Relaxed surfaces of Y3Zn2Al2Si4 (P63/mmc)

Miller indices refer to the conventional cell with roughly a = 4.1 Å, c = 29.1 Å. A slab's termination, or an adsorbate's site, needn't be the most stable one. Unless it was free, the lattice is the bulk crystal's, which may come from another functional.

A (0001) slab (4 Al, 8 Si, 6 Y and 4 Zn atoms), relaxed in r2SCAN:
22
Lattice="4.1319 0 0 -2.0659 3.5783 0 0 0 42.707" pbc="T T F"
Al 0 2.386 7.714
Si 2.066 1.193 8.077
Y 0 0 10.009
Si 0 2.386 11.931
Zn 2.066 1.193 12.129
Y 0 0 14.01
Zn 2.066 1.193 15.86
Si 0 2.386 16.096
Y 0 0 17.998
Si 2.066 1.193 19.746
Al 0 2.386 20.42
Al 2.066 1.193 22.287
Si 0 2.386 22.961
Y 0 0 24.709
Si 2.066 1.193 26.611
Zn 0 2.386 26.847
Y 0 0 28.697
Zn 0 2.386 30.578
Si 2.066 1.193 30.776
Y 0 0 32.698
Si 0 2.386 34.63
Al 2.066 1.193 34.993

A (1 1 -2 14) slab (32 Al, 64 Si, 48 Y and 32 Zn atoms), relaxed in r2SCAN:
176
Lattice="7.1566 0 0 0 41.1521 0 0 0 27.8442" pbc="T T F"
Si 2.292 9.218 7.443
Y 3.577 6.534 8.003
Zn 2.348 3.834 8.117
Si 4.731 3.76 8.063
Y 3.629 0.788 8.231
Si 4.774 39.227 8.184
Al 4.886 33.569 8.272
Y 3.555 36.25 8.37
Zn 2.429 39.28 8.408
Al 4.412 9.541 8.493
Si 2.467 33.581 8.475
Si 5.998 7.743 9.041
Si 4.647 28.304 8.961
Al 2.274 11.23 9.181
Y 7.067 5.04 9.345
Al 1.325 31.522 9.363
Si 1.191 2.19 9.467
Zn 5.963 2.252 9.451
Al 1.265 8.327 9.472
Si 2.355 17.213 9.513
Si 2.371 22.947 9.517
Y 3.473 25.687 9.474
Y 3.483 19.945 9.611
Zn 4.756 23.024 9.557
Al 2.341 28.968 9.574
Si 1.211 37.589 9.585
Zn 5.975 37.745 9.642
Y 7.114 40.464 9.566
Si 4.806 11.614 9.721
Y 3.534 14.249 9.696
Zn 4.699 17.267 9.748
Y 0.136 34.75 9.693
Si 6.071 32.112 9.895
Si 1.079 26.958 10.481
Si 2.348 6.329 10.571
Al 4.812 30.123 10.673
Al 5.97 9.664 10.81
Zn 1.141 21.406 10.841
Y 0.024 24.226 10.793
Y 3.554 3.617 10.924
Si 5.926 15.542 10.87
Y 0.014 18.461 10.92
Si 5.917 21.355 10.857
Al 5.815 27.413 10.933
Zn 2.369 0.727 10.965
Si 4.779 0.84 11.024
Al 4.76 6.831 11.028
Y 7.131 12.764 11.022
Zn 1.161 15.74 10.985
Si 4.814 36.19 11.06
Y 3.615 39.064 11.112
Y 3.636 33.297 11.197
Si 1.204 10.122 11.283
Zn 2.425 36.357 11.273
Si 2.456 30.724 11.493
Si 5.949 4.891 12.064
Si 4.735 25.458 12.066
Y 0.011 2.205 12.341
Al 2.358 8.189 12.308
Zn 4.74 19.869 12.324
Al 1.225 28.727 12.317
Zn 5.971 40.393 12.349
Si 2.356 14.148 12.367
Y 3.528 17.055 12.449
Si 2.336 19.979 12.376
Y 3.554 22.766 12.38
Al 1.184 5.365 12.525
Y 3.562 11.318 12.502
Al 2.318 25.99 12.494
Si 1.238 34.721 12.533
Y 0.011 37.648 12.473
Si 1.192 40.542 12.534
Zn 4.741 14.322 12.584
Y 0.051 31.922 12.567
Zn 6.005 34.888 12.662
Si 4.76 8.658 12.78
Si 5.984 29.246 12.785
Si 1.154 24.034 13.526
Si 2.394 3.457 13.573
Zn 1.152 18.376 13.684
Y 7.083 21.355 13.734
Al 5.945 6.733 13.802
Si 5.942 12.669 13.826
Y 7.119 15.636 13.818
Si 5.926 18.504 13.841
Al 4.824 27.306 13.811
Zn 2.406 38.933 13.837
Y 3.589 0.762 13.869
Al 4.79 3.927 14.043
Y 7.146 9.897 13.975
Zn 1.172 12.879 14.007
Al 5.911 24.506 14.033
Si 4.809 33.307 14.003
Y 3.616 36.176 14.026
Si 4.793 39.143 14.018
Y 3.652 30.457 14.11
Zn 2.426 33.436 14.161
Si 1.184 7.203 14.271
Si 2.425 27.778 14.319
Si 5.975 2.002 15.064
Si 4.751 22.566 15.059
Zn 4.73 16.923 15.182
Al 2.394 5.295 15.319
Si 2.386 11.27 15.31
Si 2.34 17.091 15.311
Y 3.527 19.89 15.277
Al 1.261 25.822 15.35
Zn 5.994 37.49 15.261
Y 0.016 40.494 15.343
Y 3.567 14.164 15.371
Y 0.05 34.757 15.395
Al 1.221 2.471 15.536
Y 3.567 8.455 15.503
Zn 4.763 11.419 15.495
Al 2.353 23.085 15.527
Y 0.024 29.046 15.464
Si 1.242 31.833 15.468
Zn 5.995 31.943 15.52
Si 1.223 37.664 15.478
Si 4.785 5.769 15.78
Si 6 26.354 15.778
Si 1.122 21.088 16.352
Si 2.375 0.538 16.561
Zn 1.154 15.455 16.571
Y 7.099 18.514 16.647
Y 7.12 12.748 16.732
Al 5.974 3.829 16.816
Si 5.956 9.82 16.82
Si 5.921 15.622 16.784
Y 3.604 39.048 16.822
Y 0.024 7.043 16.92
Zn 1.209 9.933 16.879
Al 4.92 24.399 16.911
Y 3.565 33.351 16.924
Zn 2.418 36.072 16.859
Al 4.765 0.996 17.034
Zn 2.438 30.406 17.003
Si 4.818 30.457 16.987
Si 4.809 36.27 16.974
Y 3.554 27.586 17.051
Al 5.923 21.689 17.171
Si 1.231 4.331 17.273
Si 2.5 24.854 17.363
Si 4.664 19.7 17.949
Zn 6.036 34.545 18.096
Y 0.044 37.563 18.148
Si 5.928 40.198 18.123
Zn 4.76 14.067 18.202
Y 3.442 17.062 18.151
Y 0.096 31.867 18.234
Y 3.621 11.348 18.278
Si 2.367 14.223 18.259
Al 1.238 22.844 18.271
Zn 5.979 28.788 18.287
Si 1.207 28.865 18.328
Si 1.224 34.599 18.331
Al 2.313 2.333 18.372
Zn 4.771 8.408 18.393
Si 2.387 8.469 18.377
Y 0.105 26.125 18.37
Y 3.668 5.62 18.5
Al 2.253 20.29 18.481
Al 1.304 40.582 18.664
Si 4.737 2.917 18.803
Si 6.088 23.508 18.883
Al 6.323 1.119 19.352
Zn 1.149 12.532 19.436
Si 1.111 18.231 19.369
Y 0.023 15.562 19.474
Y 7.106 9.872 19.613
Al 5.849 18.243 19.572
Zn 1.23 6.825 19.727
Si 5.961 12.585 19.661
Y 0.001 4.125 19.841
Si 6.004 6.899 19.781
Si 1.287 1.441 20.402

A (10-14) slab (16 Al, 32 Si, 24 Y and 16 Zn atoms), relaxed in r2SCAN with the first 52 atoms held:
88
Lattice="4.1319 0 0 0 32.5855 0 0 0 31.1043" pbc="T T F"
Si 0 13.544 11.971
Zn 2.066 21.885 12.066
Si 2.066 5.819 12.177
Y 0 3.431 12.338
Y 0 19.724 12.338
Si 2.066 17.336 12.498
Zn 2.066 1.27 12.609
Si 0 9.611 12.704
Al 0 26.508 12.999
Si 0 0.519 13.569
Zn 0 17.039 13.68
Al 0 11.892 13.819
Y 2.066 14.59 13.81
Si 2.066 25.38 13.775
Y 2.066 30.883 13.81
Y 0 6.993 14.079
Al 2.066 9.691 14.071
Y 0 23.286 14.079
Si 0 28.789 14.114
Zn 2.066 4.544 14.209
Si 2.066 21.064 14.32
Al 2.066 27.661 14.891
Si 2.066 11.972 15.186
Zn 0 20.313 15.281
Si 0 4.247 15.392
Y 2.066 1.859 15.552
Y 2.066 18.152 15.552
Si 0 15.764 15.712
Zn 0 32.284 15.823
Si 2.066 8.039 15.918
Al 2.066 24.936 16.214
Si 2.066 31.533 16.784
Zn 2.066 15.467 16.895
Al 2.066 10.32 17.034
Y 0 13.018 17.025
Si 0 23.808 16.99
Y 0 29.311 17.025
Y 2.066 5.422 17.294
Al 0 8.119 17.285
Y 2.066 21.714 17.294
Si 2.066 27.217 17.329
Zn 0 2.972 17.424
Si 0 19.492 17.535
Al 0 26.089 18.105
Si 0 10.4 18.4
Zn 2.066 18.741 18.496
Si 2.066 2.675 18.607
Y 0 0.288 18.767
Y 0 16.58 18.767
Si 2.066 14.193 18.927
Zn 2.066 30.712 19.038
Si 0 6.468 19.133
Zn 2.066 7.97 7.811
Y 0 9.965 7.805
Si 0 7.274 8.917
Y 2.066 4.959 9.232
Si 2.066 11.29 9.275
Zn 0 2.892 9.399
Al 2.066 28.032 10.147
Si 2.066 2.048 10.306
Si 0 26.824 10.492
Si 2.066 30.393 10.682
Y 0 32.459 10.705
Al 0 11.213 10.782
Al 2.066 13.195 10.79
Y 2.066 8.553 10.893
Zn 0 6.177 11.042
Y 2.066 24.701 10.977
Si 0 22.628 11.143
Al 0 29.279 11.647
Al 0 23.318 19.457
Si 0 29.969 19.962
Zn 0 13.835 20.062
Y 2.066 27.896 20.127
Y 2.066 11.458 20.211
Al 2.066 6.817 20.314
Al 0 8.799 20.322
Y 0 20.138 20.399
Si 2.066 22.204 20.422
Si 0 25.773 20.612
Si 2.066 17.964 20.798
Al 2.066 24.565 20.957
Zn 0 17.12 21.705
Si 2.066 8.721 21.829
Y 2.066 15.053 21.872
Si 0 12.737 22.188
Y 0 10.046 23.299
Zn 2.066 12.042 23.293
